Relaxed surfaces of La2Ni4CuGe3 (P-4m2)

Miller indices refer to the conventional cell with roughly a = 4.2 Å, c = 9.7 Å. A slab's termination, or an adsorbate's site, needn't be the most stable one. Unless it was free, the lattice is the bulk crystal's, which may come from another functional.

A (112) slab (3 Cu, 9 Ge, 6 La and 12 Ni atoms), relaxed in r2SCAN:
30
Lattice="5.9182 0 0 0 11.2843 0 0 0 21.941" pbc="T T F"
Ge 1.514 10.011 8.043
Ni 1.544 4.112 8.179
Cu 5.657 2.564 8.316
La 4.395 5.569 8.433
Ge 3.153 2.493 8.478
La 4.48 10.95 8.501
Ni 0.212 8.211 8.78
Ni 2.732 8.187 8.796
Ni 1.457 0.892 8.923
Ge 1.445 6.269 9.06
Ni 4.51 2.752 10.397
Ge 4.435 8.432 10.378
La 1.471 3.746 10.821
Ge 0.09 0.986 10.971
Cu 2.869 0.986 10.971
Ni 2.94 6.628 10.971
Ni 5.897 6.628 10.971
La 1.471 9.511 11.12
Ni 4.51 10.505 11.544
Ge 4.435 4.825 11.563
Ge 1.445 6.988 12.881
Ni 1.457 1.081 13.018
Ni 2.732 5.07 13.145
Ni 0.212 5.046 13.161
La 4.48 2.307 13.44
La 4.395 7.688 13.508
Ge 3.153 10.764 13.463
Cu 5.657 10.693 13.625
Ni 1.544 9.145 13.762
Ge 1.514 3.246 13.898

A (112) slab with H added as an adsorbate (3 Cu, 9 Ge, 1 H, 6 La and 12 Ni atoms), relaxed in r2SCAN with the first 18 atoms held:
31
Lattice="5.9182 0 0 0 11.2843 0 0 0 21.941" pbc="T T F"
Ge 1.514 10.011 6.793
Ni 1.544 4.112 6.929
Cu 5.657 2.564 7.066
Ge 3.153 2.493 7.228
La 4.395 5.569 7.183
La 4.48 10.95 7.251
Ni 0.212 8.211 7.53
Ni 2.732 8.187 7.546
Ni 1.457 0.892 7.673
Ge 1.445 6.269 7.81
Ni 4.51 2.752 9.147
Ge 4.435 8.432 9.128
La 1.471 3.746 9.571
Ge 0.09 0.986 9.721
Cu 2.869 0.986 9.721
Ni 2.94 6.628 9.721
Ni 5.897 6.628 9.721
La 1.471 9.511 9.87
Ge 4.429 4.827 10.314
Ni 4.539 10.511 10.287
Ge 1.463 6.988 11.629
Ni 1.414 1.062 11.759
Ni 2.719 5.047 11.896
Ni 0.206 5.055 11.902
La 4.455 2.293 12.189
Ge 3.118 10.753 12.15
La 4.387 7.752 12.264
Cu 5.578 10.669 12.488
Ge 1.478 3.231 12.649
Ni 1.485 9.146 12.624
H 0.089 9.268 13.395

A (112) slab with H added as an adsorbate (3 Cu, 9 Ge, 1 H, 6 La and 12 Ni atoms), relaxed in r2SCAN with the first 18 atoms held:
31
Lattice="5.9182 0 0 0 11.2843 0 0 0 21.941" pbc="T T F"
Ge 1.514 10.011 6.793
Ni 1.544 4.112 6.929
Cu 5.657 2.564 7.066
Ge 3.153 2.493 7.228
La 4.395 5.569 7.183
La 4.48 10.95 7.251
Ni 0.212 8.211 7.53
Ni 2.732 8.187 7.546
Ni 1.457 0.892 7.673
Ge 1.445 6.269 7.81
Ni 4.51 2.752 9.147
Ge 4.435 8.432 9.128
La 1.471 3.746 9.571
Ge 0.09 0.986 9.721
Cu 2.869 0.986 9.721
Ni 2.94 6.628 9.721
Ni 5.897 6.628 9.721
La 1.471 9.511 9.87
Ge 4.435 4.829 10.228
Ni 4.504 10.514 10.295
Ge 1.453 6.93 11.639
Ni 1.454 1.178 11.749
Ni 0.038 5.103 12.036
Ni 2.904 5.108 12.027
La 4.474 2.361 12.219
Ge 3.119 10.836 12.19
La 4.4 7.813 12.274
Cu 5.695 10.754 12.345
Ni 1.557 9.133 12.494
Ge 1.499 3.344 12.605
H 4.429 5.194 12.805

A (112) slab with H added as an adsorbate (3 Cu, 9 Ge, 1 H, 6 La and 12 Ni atoms), relaxed in r2SCAN with the first 18 atoms held:
31
Lattice="5.9182 0 0 0 11.2843 0 0 0 21.941" pbc="T T F"
Ge 1.514 10.011 6.793
Ni 1.544 4.112 6.929
Cu 5.657 2.564 7.066
Ge 3.153 2.493 7.228
La 4.395 5.569 7.183
La 4.48 10.95 7.251
Ni 0.212 8.211 7.53
Ni 2.732 8.187 7.546
Ni 1.457 0.892 7.673
Ge 1.445 6.269 7.81
Ni 4.51 2.752 9.147
Ge 4.435 8.432 9.128
La 1.471 3.746 9.571
Ge 0.09 0.986 9.721
Cu 2.869 0.986 9.721
Ni 2.94 6.628 9.721
Ni 5.897 6.628 9.721
La 1.471 9.511 9.87
Ge 4.438 4.828 10.291
Ni 4.493 10.506 10.305
Ge 1.438 6.994 11.614
Ni 1.464 1.09 11.731
Ni 0.207 5.063 11.889
Ni 2.73 5.092 11.85
La 4.492 2.292 12.171
Ge 3.127 10.785 12.234
La 4.39 7.656 12.256
Cu 5.672 10.694 12.364
Ni 1.548 9.128 12.524
Ge 1.527 3.293 12.758
H 1.682 3.131 14.309

A (112) slab with CO added as an adsorbate (1 C, 3 Cu, 9 Ge, 6 La, 12 Ni and 1 O atoms), relaxed in r2SCAN with the first 18 atoms held:
32
Lattice="5.9182 0 0 0 11.2843 0 0 0 21.941" pbc="T T F"
Ge 1.514 10.011 6.793
Ni 1.544 4.112 6.929
Cu 5.657 2.564 7.066
Ge 3.153 2.493 7.228
La 4.395 5.569 7.183
La 4.48 10.95 7.251
Ni 0.212 8.211 7.53
Ni 2.732 8.187 7.546
Ni 1.457 0.892 7.673
Ge 1.445 6.269 7.81
Ni 4.51 2.752 9.147
Ge 4.435 8.432 9.128
La 1.471 3.746 9.571
Ge 0.09 0.986 9.721
Cu 2.869 0.986 9.721
Ni 2.94 6.628 9.721
Ni 5.897 6.628 9.721
La 1.471 9.511 9.87
Ge 4.428 4.823 10.322
Ni 4.515 10.502 10.31
Ge 1.454 7.019 11.614
Ni 1.474 1.075 11.753
Ni 0.224 5.061 11.884
Ni 2.721 5.076 11.888
La 4.466 2.283 12.182
Ge 3.117 10.689 12.224
La 4.385 7.688 12.389
Cu 5.671 10.684 12.385
Ge 1.498 3.241 12.638
Ni 1.513 9.093 12.84
C 0.521 8.678 14.188
O 5.544 8.24 14.821
